Relaxed crystal structures

Ti3Ta (Imm2), relaxed in r2SCAN:
{"group": "Imm2", "cell": {"a": 2.787, "b": 9.458, "c": 5.329}, "sites": [["Ti", "2a", 0, 0, 0], ["Ti", "4d", 0, 0.2499, 0.2754], ["Ta", "2b", 0, 0.5, 0.0085]]}
